Ba4YAsO8 (Cmmm)

This crystal was modelled from Ba4YSbO8 (Cmmm; itself a constructed crystal) by replacing Sb by As.

How was it computed?
We optimised the atoms and lattice with plane-wave HSE06 in VASP, keeping the symmetry. For comparison we relaxed it with r2SCAN (VASP) and the machine-learned potential SevenNet-0.

Computing times, on virtual CPUs of a shared Intel Xeon server
Method | k-points | One run
HSE06 (VASP) | 3×3×3 | 21 min on 16 CPUs
r2SCAN (VASP) | 5×5×4 | 3.9 min on 4 CPUs
mBJ (VASP) | 5×5×4 | 7.2 min on 2 CPUs
MVS (VASP) | 5×5×4 | 5.3 min on 2 CPUs
DD-r2SCANH (VASP) | 3×3×3 | 9 min on 16 CPUs
SevenNet-0 | n/a | under 1 s on 1 CPU
One run is the wall time to compute the 14-atom cell from scratch, at fixed geometry with those k-points, plus any analysis of its bands, orbitals and charges, which differs between methods. One run of DD-r2SCANH (VASP) leaves out the run for its permittivity. Semilocal runs correct the energies, forces and stresses of HSE06 (VASP) for a coarse k-mesh, and a single run's time leaves them out.

The HSE06 k-mesh is coarse, which can put its gap about 0.05 eV off.

Where are the atoms?
The crystal is orthorhombic (Cmmm). Its primitive cell in fractional coordinates:
a, b, c = 7.334, 7.334, 5.79 Å; α, β, γ = 90°, 90°, 133.88°
O 0.8351 0.1649 0
O 0.1649 0.8351 0
O 0.6395 0.3605 0.5
O 0.3605 0.6395 0.5
O 0.2703 0.2703 0.2759
O 0.7297 0.7297 0.7241
O 0.7297 0.7297 0.2759
O 0.2703 0.2703 0.7241
Y 0 0 0
As 0.5 0.5 0.5
Ba 0.6456 0.3544 0
Ba 0.3544 0.6456 0
Ba 0.8535 0.1465 0.5
Ba 0.1465 0.8535 0.5

Y has 6 O at 2.23 Å; As has 6 O at 1.85 to 1.88 Å.

What is known of its stability?
At 0 K, SevenNet-0 finds no imaginary vibration in a supercell of 28 atoms.

What does the calculation predict?
Property | Method and value
Band gap (eV) | HSE06 gives 4.76, r2SCAN gives 3.67
Formation energy (eV/atom) | HSE06 gives −2.713, r2SCAN gives −2.889, SevenNet-0 gives −2.614
Volume per atom (Å³) | HSE06 gives 16.04, r2SCAN gives 16.15, SevenNet-0 gives 16.81
Bulk modulus (GPa) | SevenNet-0 gives 87
Harmonic-mean electron mass (m_e) | r2SCAN gives 0.552
Harmonic-mean hole mass (m_e) | r2SCAN gives 2.54

In HSE06 the gap is indirect.